Relaxed structures from a DFT study of Mg on Al's site at the threading screw (c-type) dislocation in AlN (P63mc)

They can include metastable forms and reference structures, such as a clean host or a free molecule. Learned potentials proposed many of the starting structures, and made any amorphous part.

The defect in the dipole's cell (Al335MgN336, charge -1), relaxed in r2SCAN:
672
Lattice="17.0646 -18.8737 2.4891 20.2065 18.8737 -2.4891 0 0 9.9566" pbc="T T T"
N 26.645 11.684 -1.413
N 17.384 11.667 -1.336
N 15.865 14.317 -1.342
N 20.462 11.692 -1.204
N 23.554 11.694 -1.232
N 18.913 14.407 -1.096
Al 14.233 9.891 -1.027
N 22.008 14.404 -1.044
Al 26.671 9.881 -0.87
Al 15.804 7.224 -0.826
Al 17.355 9.884 -0.767
Al 15.803 12.543 -0.828
N 20.449 17.11 -0.786
Al 25.119 7.189 -0.746
Al 20.454 9.889 -0.653
Al 23.562 9.888 -0.688
Al 25.118 12.579 -0.671
Al 17.351 4.505 -0.557
Al 18.904 7.19 -0.648
Al 22.011 7.189 -0.622
Al 18.898 12.588 -0.623
Al 22.006 12.585 -0.57
Al 20.459 4.496 -0.468
Al 23.578 4.489 -0.524
Al 17.331 15.277 -0.508
Al 20.447 15.279 -0.382
Al 18.908 1.81 -0.232
Al 22.024 1.804 -0.227
N 34.369 1.814 -0.24
N 4.911 4.506 -0.104
N 31.194 1.869 0.008
Al 1.794 0.884 0.098
Al 4.893 0.883 0.096
Al 35.948 0.881 0.149
N 7.978 4.612 0.099
Al 14.121 -0.92 0.2
N 9.333 2.073 0.176
N 32.837 4.525 0.221
Al 26.56 -0.946 0.277
Al 7.937 0.928 0.255
Al 32.758 0.899 0.275
N 9.596 7.201 0.401
Al 15.77 -3.577 0.496
Al 25.081 -3.601 0.514
Al 6.45 3.596 0.485
N 11.151 9.881 0.539
N 11.068 -4.498 0.605
N 29.777 -4.522 0.647
N 11.158 4.501 0.589
Al 29.66 -1.523 0.737
Al 11.064 1.502 0.674
N 29.717 4.51 0.685
Al 12.668 -3.525 0.827
Al 7.977 6.348 0.808
N 12.71 7.201 0.758
Al 26.599 -6.356 0.883
Al 28.069 -3.796 0.928
Al 31.317 3.528 0.912
Al 9.447 3.772 0.885
N 28.19 7.195 0.882
N 14.261 9.894 0.874
N 12.874 1.961 1.04
N 26.635 9.879 1.029
N 7.979 -4.484 1.061
N 31.484 -1.956 1.121
N 26.619 4.492 1.119
N 14.283 4.553 1.096
N 15.819 7.209 1.075
N 17.367 9.896 1.132
N 15.819 12.589 1.065
Al 11.133 -6.282 1.183
N 9.561 -1.737 1.228
Al 11.119 6.304 1.166
N 25.084 7.189 1.15
N 20.454 9.895 1.247
N 23.544 9.896 1.212
N 25.093 12.596 1.232
Al 9.574 -8.988 1.324
Al 29.74 -6.302 1.262
N 28.193 1.758 1.251
N 17.348 4.473 1.343
Al 29.783 6.283 1.285
N 18.905 7.181 1.252
N 21.997 7.184 1.28
Al 12.674 9 1.313
N 18.91 12.609 1.276
N 22.001 12.602 1.329
N 4.902 -4.475 1.352
N 20.446 4.472 1.434
N 23.544 4.475 1.379
N 17.35 15.321 1.382
Al 9.565 -3.618 1.517
N 6.428 -1.774 1.534
Al 28.223 8.981 1.47
Al 14.225 11.695 1.462
N 20.452 15.304 1.515
Al 8.017 -6.3 1.556
Al 31.343 -3.687 1.626
N 34.396 -1.742 1.649
N 15.771 1.749 1.579
N 25.069 1.774 1.559
Al 28.209 3.619 1.566
Al 12.706 3.683 1.559
Al 14.238 6.346 1.573
Al 26.664 6.297 1.637
Al 15.789 9.01 1.617
N 3.349 -1.769 1.676
N 18.882 1.768 1.669
N 21.987 1.769 1.675
Al 25.106 8.983 1.72
Al 17.34 11.693 1.744
Al 26.653 11.652 1.67
Al 15.738 14.408 1.719
Al 17.337 6.298 1.811
Al 18.895 8.99 1.799
Al 22.002 8.989 1.835
Al 23.554 11.684 1.846
Al 6.467 -3.609 1.922
Al 15.775 3.608 1.914
Al 20.448 6.292 1.911
Al 23.556 6.292 1.86
Al 20.444 11.69 1.872
N 17.302 -0.929 1.991
N 20.42 -0.924 1.979
N 23.513 -0.933 2.008
N 1.793 0.926 1.998
N 4.898 0.931 2.002
N 35.939 0.934 2.044
Al 25.113 3.605 1.956
Al 18.872 14.393 1.977
Al 21.997 14.38 2.033
Al 3.354 -3.6 2.082
N 14.096 -0.974 2.121
N 26.529 -0.944 2.133
N 7.944 0.942 2.12
Al 18.887 3.601 2.073
Al 22 3.599 2.086
Al 7.878 -0.884 2.231
Al 10.667 -0.713 2.208
Al 29.346 0.766 2.206
Al 14.139 0.948 2.188
Al 26.537 0.882 2.245
N 32.724 0.989 2.187
N 18.865 -14.375 2.338
N 18.87 -3.61 2.26
N 21.981 -3.615 2.275
Al 4.888 -0.911 2.343
Al 32.756 -0.949 2.334
Al 17.319 0.912 2.336
Al 20.436 17.072 2.286
N 15.744 -14.371 2.432
N 20.427 -6.296 2.439
N 15.753 -3.616 2.391
N 25.089 -3.629 2.42
Al 1.791 -0.909 2.385
N 29.499 -0.949 2.423
Al 35.94 -0.91 2.395
Al 20.435 0.91 2.366
Al 23.534 0.907 2.35
N 10.973 1.002 2.436
N 6.47 3.621 2.391
N 17.315 -11.686 2.519
N 20.424 -11.68 2.488
N 18.873 -8.989 2.522
N 17.319 -6.297 2.494
N 23.54 -6.308 2.533
N 23.52 -11.65 2.606
N 15.768 -8.997 2.637
N 21.978 -8.981 2.554
N 14.204 -11.668 2.699
N 25.096 -9.002 2.733
N 14.209 -6.335 2.695
N 12.639 -3.678 2.732
Al 15.743 -1.766 2.73
Al 18.869 -1.78 2.664
Al 21.972 -1.784 2.679
Al 3.345 1.781 2.682
N 9.552 3.697 2.744
N 8.023 6.326 2.709
N 26.64 -6.336 2.783
N 28.168 -3.706 2.783
Al 25.043 -1.792 2.799
Al 6.43 1.786 2.78
Al 34.372 1.76 2.803
N 31.286 3.681 2.818
Al 17.312 -15.297 2.883
Al 20.416 -15.296 2.861
N 12.644 -8.986 2.891
Al 20.428 -4.478 2.912
Al 18.873 -12.599 3.038
N 11.079 -11.67 3
Al 17.329 -4.477 2.968
Al 23.528 -4.488 2.995
Al 28.073 -1.849 3.046
Al 4.903 4.484 2.972
Al 14.206 -15.301 3.053
Al 15.772 -12.597 3.141
Al 21.967 -12.588 3.083
Al 17.333 -9.898 3.149
Al 20.425 -9.888 3.11
Al 18.881 -7.184 3.073
Al 21.974 -7.179 3.097
N 11.085 -6.298 3.085
Al 9.491 1.853 3.05
N 11.16 6.279 3.067
Al 23.512 -9.873 3.224
N 9.535 -8.985 3.222
Al 15.792 -7.202 3.197
N 29.766 -6.305 3.161
Al 14.244 -4.535 3.179
Al 7.974 4.524 3.23
N 29.737 6.303 3.187
N 12.711 8.975 3.214
Al 14.231 -9.887 3.331
Al 25.067 -7.202 3.276
Al 26.603 -4.526 3.279
Al 12.727 -1.955 3.318
Al 32.891 4.534 3.26
Al 12.673 -12.58 3.386
N 9.424 -3.723 3.387
Al 31.386 1.949 3.403
N 28.075 3.719 3.443
N 28.193 8.992 3.37
N 14.267 11.682 3.361
Al 26.632 -9.88 3.473
Al 12.68 -7.199 3.482
N 7.957 -6.328 3.457
N 31.305 -3.62 3.469
N 12.673 3.527 3.457
N 14.252 6.275 3.468
N 26.611 6.33 3.539
Al 9.566 7.195 3.472
N 15.811 8.98 3.515
Al 11.124 -9.893 3.628
Al 28.183 -7.194 3.578
N 25.083 8.995 3.62
Al 11.127 9.896 3.619
N 17.37 11.685 3.64
N 26.637 11.672 3.571
N 15.837 14.403 3.616
Al 11.102 -4.511 3.671
Al 29.727 -4.503 3.74
Al 11.075 4.5 3.686
Al 29.749 4.504 3.749
N 17.351 6.27 3.71
N 18.908 8.977 3.698
N 21.999 8.984 3.736
N 23.55 11.699 3.746
Al 9.568 -7.207 3.842
N 6.428 -3.575 3.831
N 10.963 -1.372 3.802
N 15.79 3.564 3.805
N 20.447 6.273 3.811
N 23.537 6.278 3.762
Al 12.665 7.196 3.847
N 20.459 11.692 3.774
N 29.621 1.357 3.852
N 25.074 3.576 3.867
N 18.916 14.4 3.881
N 22.012 14.404 3.935
N 3.34 -3.572 3.982
N 18.889 3.573 3.972
N 21.985 3.572 3.986
Al 28.218 7.201 3.952
Al 14.229 9.896 3.951
N 7.902 -0.868 4.077
N 14.131 0.868 4.103
N 26.55 0.863 4.098
Al 26.663 9.876 4.112
Al 15.79 12.594 4.118
Al 7.966 -4.594 4.177
Al 9.286 -2.054 4.21
N 4.88 -0.877 4.242
N 32.828 -0.78 4.22
N 17.313 0.878 4.229
Al 27.943 2.035 4.248
Al 14.202 4.492 4.15
Al 26.616 4.583 4.234
Al 15.779 7.197 4.151
Al 25.094 7.215 4.234
Al 17.341 9.89 4.205
N 20.478 17.107 4.188
Mg 30.78 -1.637 4.301
N 1.794 -0.877 4.283
N 35.962 -0.87 4.285
N 20.429 0.88 4.265
N 23.52 0.874 4.251
Al 12.471 1.772 4.262
Al 18.888 7.19 4.327
Al 20.447 9.889 4.324
Al 23.553 9.896 4.291
Al 25.117 12.582 4.308
Al 4.898 -4.503 4.43
Al 17.319 4.496 4.418
Al 21.997 7.193 4.358
Al 18.896 12.585 4.354
Al 22.004 12.587 4.408
Al 20.438 4.497 4.51
Al 23.545 4.499 4.457
Al 17.349 15.278 4.459
N 15.809 -1.822 4.625
N 18.896 -1.81 4.563
N 22.008 -1.811 4.58
N 3.377 1.809 4.582
Al 15.714 1.805 4.6
Al 20.455 15.278 4.591
Al 6.429 -1.808 4.671
N 25.143 -1.815 4.702
Al 34.33 -1.773 4.676
N 6.515 1.808 4.681
Al 18.869 1.808 4.738
Al 25.077 1.801 4.69
N 34.447 1.844 4.698
N 17.31 -15.26 4.783
N 20.424 -15.262 4.762
N 20.443 -4.498 4.813
Al 3.342 -1.807 4.76
Al 21.985 1.806 4.757
N 14.191 -15.255 4.947
N 18.876 -12.578 4.938
N 17.334 -4.505 4.868
N 23.565 -4.505 4.898
N 28.327 -1.86 4.908
N 9.696 1.855 4.908
N 4.937 4.497 4.875
N 15.761 -12.573 5.041
N 21.984 -12.571 4.984
N 17.329 -9.895 5.048
N 20.435 -9.884 5.011
N 18.885 -7.194 4.973
N 21.995 -7.189 4.999
N 23.542 -9.877 5.123
N 15.79 -7.224 5.096
N 14.269 -4.611 5.075
Al 17.353 -0.88 5.064
Al 20.45 -0.883 5.057
Al 23.566 -0.884 5.096
Al 1.814 0.884 5.075
Al 4.93 0.88 5.085
Al 35.986 0.886 5.113
N 8.056 4.513 5.12
Al 17.298 -17.093 5.189
N 14.212 -9.873 5.229
N 25.109 -7.205 5.173
N 26.685 -4.521 5.17
N 12.916 -2.071 5.15
Al 14.31 -0.925 5.227
Al 26.766 -0.932 5.207
Al 8.125 0.923 5.184
N 31.553 2.072 5.242
N 32.911 4.623 5.156
N 12.652 -12.533 5.277
Al 18.894 -3.577 5.339
Al 32.952 0.89 5.289
Al 18.868 -14.397 5.415
N 26.668 -9.889 5.372
N 12.651 -7.202 5.384
Al 21.998 -3.58 5.352
N 9.61 7.191 5.37
Al 15.765 -14.398 5.511
N 11.092 -9.884 5.529
N 28.237 -7.2 5.477
Al 20.437 -6.276 5.518
Al 15.796 -3.593 5.458
Al 25.107 -3.583 5.51
Al 6.475 3.579 5.479
N 11.157 9.877 5.518
Al 17.331 -11.698 5.597
Al 20.424 -11.689 5.566
Al 18.884 -8.986 5.6
Al 21.977 -8.976 5.634
Al 17.343 -6.284 5.568
Al 23.54 -6.28 5.615
N 11.091 -4.499 5.57
N 29.82 -4.481 5.649
N 11.179 4.499 5.58
Al 23.512 -11.671 5.694
Al 15.797 -9.001 5.716
N 9.54 -7.197 5.742
Al 11.186 -1.496 5.652
Al 29.826 1.494 5.727
N 29.731 4.508 5.651
N 12.707 7.189 5.744
Al 14.235 -11.674 5.771
Al 25.082 -8.987 5.812
Al 14.27 -6.346 5.788
Al 28.217 -3.52 5.844
Al 9.579 3.529 5.806
Al 8.018 6.293 5.779
Al 26.645 -6.291 5.855
Al 12.802 -3.768 5.862
Al 31.446 3.768 5.941
N 28.188 7.211 5.853
N 14.263 9.88 5.85
Al 12.68 -8.993 5.969
N 9.377 -1.958 6.022
N 14.271 4.486 6.033
N 15.813 7.187 6.047
N 26.645 9.902 6.012
N 15.849 12.541 6.019
Al 11.125 -11.68 6.086
Al 11.131 -6.3 6.149
N 7.968 -4.549 6.082
N 28.01 1.956 6.065
N 26.61 4.553 6.139
N 25.081 7.211 6.135
N 17.372 9.874 6.104
Al 29.746 -6.261 6.245
N 12.688 1.741 6.2
Al 11.116 6.285 6.156
N 18.907 7.176 6.229
N 20.458 9.891 6.226
N 23.546 9.905 6.191
N 25.105 12.608 6.207
Al 9.575 -8.992 6.299
N 4.902 -4.469 6.33
N 17.349 4.476 6.321
Al 29.78 6.301 6.252
N 21.999 7.184 6.259
Al 12.677 8.989 6.291
N 18.92 12.597 6.256
N 22.009 12.604 6.308
N 31.403 -1.669 6.435
N 20.45 4.471 6.412
N 23.546 4.472 6.358
Al 28.229 8.996 6.449
Al 14.241 11.675 6.431
N 17.386 15.304 6.369
Al 9.544 -3.677 6.542
N 15.82 1.776 6.504
Al 12.684 3.622 6.489
Al 14.233 6.303 6.527
N 20.472 15.304 6.491
Al 8.011 -6.34 6.559
Al 31.336 -3.548 6.561
N 34.478 -1.766 6.583
N 6.48 -1.745 6.567
N 25.114 1.745 6.588
N 18.9 1.771 6.64
Al 28.189 3.674 6.601
Al 26.66 6.338 6.638
Al 15.789 8.991 6.59
Al 26.676 11.686 6.648
N 3.37 -1.765 6.661
N 22.005 1.766 6.659
Al 25.11 9.003 6.702
Al 17.36 11.659 6.721
Al 15.846 14.287 6.724
Al 17.339 6.297 6.789
Al 23.56 6.293 6.839
Al 18.902 8.981 6.776
Al 22.007 8.989 6.814
Al 23.565 11.692 6.824
Al 6.474 -3.604 6.901
Al 15.782 3.612 6.891
Al 25.12 3.599 6.936
Al 20.451 6.29 6.89
Al 20.456 11.685 6.851
N 17.349 -0.928 6.969
N 20.452 -0.924 6.958
N 23.571 -0.934 6.99
N 1.822 0.927 6.977
N 4.943 0.932 6.98
N 35.991 0.936 7.02
Al 18.894 3.602 7.048
Al 18.907 14.379 6.96
Al 22.015 14.381 7.012
N 17.329 -17.057 7.088
Al 3.361 -3.597 7.064
N 26.777 -0.984 7.125
N 14.306 -0.938 7.092
N 8.15 0.977 7.105
Al 22.007 3.597 7.068
N 18.888 -3.61 7.239
Al 8.11 -0.944 7.173
Al 11.574 0.725 7.179
Al 14.367 0.889 7.201
Al 26.744 0.932 7.203
N 32.94 0.954 7.174
N 18.881 -14.374 7.316
N 22 -3.615 7.251
Al 4.929 -0.908 7.325
Al 32.999 -0.889 7.273
Al 17.358 0.913 7.31
Al 20.454 0.91 7.345
Al 23.569 0.906 7.336
Al 20.47 17.069 7.27
N 15.769 -14.358 7.411
N 20.437 -6.298 7.418
N 15.777 -3.618 7.363
N 25.118 -3.625 7.404
N 11.28 -0.992 7.409
Al 1.816 -0.908 7.363
Al 35.993 -0.908 7.362
Al 30.292 -0.632 7.35
N 6.492 3.617 7.375
N 17.326 -11.68 7.497
N 20.436 -11.684 7.467
N 18.881 -8.989 7.5
N 21.989 -8.989 7.534
N 17.33 -6.299 7.47
N 23.551 -6.305 7.514
N 29.884 1.074 7.538
N 23.545 -11.68 7.59
N 15.778 -8.986 7.616
Al 18.9 -1.78 7.646
N 14.226 -11.637 7.671
N 25.103 -9.007 7.708
N 14.226 -6.321 7.688
N 26.66 -6.343 7.744
N 12.697 -3.692 7.721
Al 22.007 -1.784 7.653
Al 25.136 -1.774 7.733
Al 3.373 1.782 7.656
Al 6.502 1.768 7.715
N 9.608 3.68 7.711
N 8.035 6.333 7.671
Al 20.433 -15.297 7.838
N 28.237 -3.682 7.753
Al 15.817 -1.782 7.75
Al 34.452 1.788 7.815
N 31.348 3.724 7.801
Al 17.328 -15.294 7.861
N 12.648 -8.976 7.869
Al 17.344 -4.482 7.943
Al 20.442 -4.479 7.891
Al 14.231 -15.28 8.014
Al 18.882 -12.598 8.016
N 11.09 -11.657 7.988
Al 23.545 -4.481 7.977
Al 12.757 -1.846 8.024
Al 4.915 4.477 7.953
Al 15.784 -12.586 8.116
Al 21.98 -12.597 8.064
Al 17.339 -9.894 8.128
Al 20.432 -9.891 8.089
Al 18.889 -7.185 8.051
Al 21.984 -7.182 8.076
N 11.09 -6.273 8.05
N 29.784 -6.31 8.145
Al 31.418 1.884 8.108
N 11.163 6.298 8.058
Al 23.526 -9.89 8.199
N 9.54 -8.966 8.2
Al 15.803 -7.196 8.184
Al 25.08 -7.204 8.244
Al 14.273 -4.518 8.206
Al 26.636 -4.535 8.208
Al 8.002 4.535 8.159
N 29.742 6.291 8.152
N 12.714 8.982 8.191
Al 14.242 -9.867 8.311
Al 28.165 -1.959 8.337
Al 9.518 1.958 8.299
Al 32.925 4.533 8.288
N 28.197 8.984 8.349
N 14.273 11.67 8.333
Al 12.711 -12.525 8.372
Al 26.636 -9.89 8.447
N 31.446 -3.727 8.443
N 9.576 -3.521 8.44
N 12.825 3.725 8.36
N 14.293 6.328 8.428
Al 12.684 -7.187 8.455
N 7.998 -6.269 8.454
N 28.226 3.537 8.496
N 26.65 6.279 8.533
Al 9.566 7.195 8.455
N 15.825 8.993 8.491
Al 11.126 -9.877 8.609
Al 28.192 -7.197 8.556
Al 11.146 4.512 8.646
N 25.097 8.982 8.6
Al 11.123 9.882 8.597
Al 11.174 -4.493 8.668
Al 29.78 -4.516 8.709
Al 29.821 4.502 8.748
N 17.366 6.277 8.692
N 23.552 6.269 8.738
N 18.919 8.973 8.677
N 22.006 8.98 8.714
Al 9.585 -7.186 8.833
N 6.46 -3.56 8.792
N 11.284 1.377 8.779
N 15.822 3.577 8.801
N 25.108 3.561 8.827
N 20.46 6.271 8.79
Al 12.682 7.207 8.814
N 29.888 -1.338 8.883
N 18.912 3.573 8.948
Al 28.234 7.19 8.941
N 3.361 -3.57 8.962
N 14.346 0.871 9.048
N 22.008 3.571 8.966
Al 8.047 -4.486 9.135
N 8.118 -0.864 9.089
N 32.974 -0.852 9.135
N 26.764 0.86 9.114
Al 14.283 4.596 9.149
Al 9.777 -1.767 9.25
N 4.936 -0.875 9.218
N 17.37 0.879 9.209
N 20.46 0.88 9.243
N 23.577 0.874 9.229
Al 28.459 1.751 9.248
Al 12.962 2.057 9.184
Al 26.696 4.484 9.191
Al 31.584 -2.042 9.256
N 1.82 -0.877 9.262
N 36.001 -0.872 9.263
Al 4.929 -4.491 9.406
N 18.867 -1.808 9.546
Al 6.534 -1.801 9.587
N 21.976 -1.814 9.551
N 25.055 -1.834 9.625
N 3.349 1.811 9.556
N 6.438 1.824 9.611
Al 15.819 1.811 9.64
Al 25.186 1.795 9.612
N 20.437 -15.262 9.738
Al 3.379 -1.805 9.731
N 15.731 -1.806 9.652
Al 34.441 -1.799 9.71
N 17.325 -15.257 9.762
N 17.308 -4.496 9.846
N 20.427 -4.498 9.791
N 14.216 -15.243 9.92
N 18.878 -12.575 9.916
N 23.537 -4.513 9.876
N 12.55 -1.854 9.881
N 15.767 -12.564 10.017
N 21.988 -12.578 9.964
N 17.323 -9.884 10.028
N 20.43 -9.885 9.989
N 18.873 -7.189 9.952
N 21.982 -7.193 9.975
Al 20.429 -0.884 10.035
N 23.533 -9.887 10.097
N 15.765 -7.193 10.081
N 25.08 -7.24 10.144
N 26.595 -4.638 10.102
N 14.19 -4.512 10.097
Al 17.315 -0.878 10.053
Al 23.523 -0.887 10.06
Al 17.329 -17.09 10.17
N 14.21 -9.866 10.21
N 27.929 -2.116 10.162
N 12.669 -12.534 10.271
N 26.663 -9.895 10.35
Al 18.876 -3.576 10.316
Al 21.98 -3.58 10.33
Al 18.879 -14.395 10.394
N 12.637 -7.191 10.353
Al 15.781 -14.387 10.486
Al 20.427 -11.69 10.544
N 11.092 -9.88 10.506
N 28.22 -7.218 10.459
Al 20.428 -6.276 10.495
Al 17.333 -11.69 10.576
Al 18.88 -8.982 10.578
Al 21.973 -8.979 10.61
Al 17.331 -6.276 10.551
Al 23.527 -6.289 10.587
Al 23.515 -11.677 10.663
Al 15.788 -8.982 10.696
N 9.542 -7.189 10.73
Al 14.244 -11.666 10.759
Al 25.069 -9.006 10.789
Al 14.229 -6.291 10.76
Al 12.678 -8.982 10.947
Al 11.128 -11.679 11.058
N 17.299 -17.062 12.071
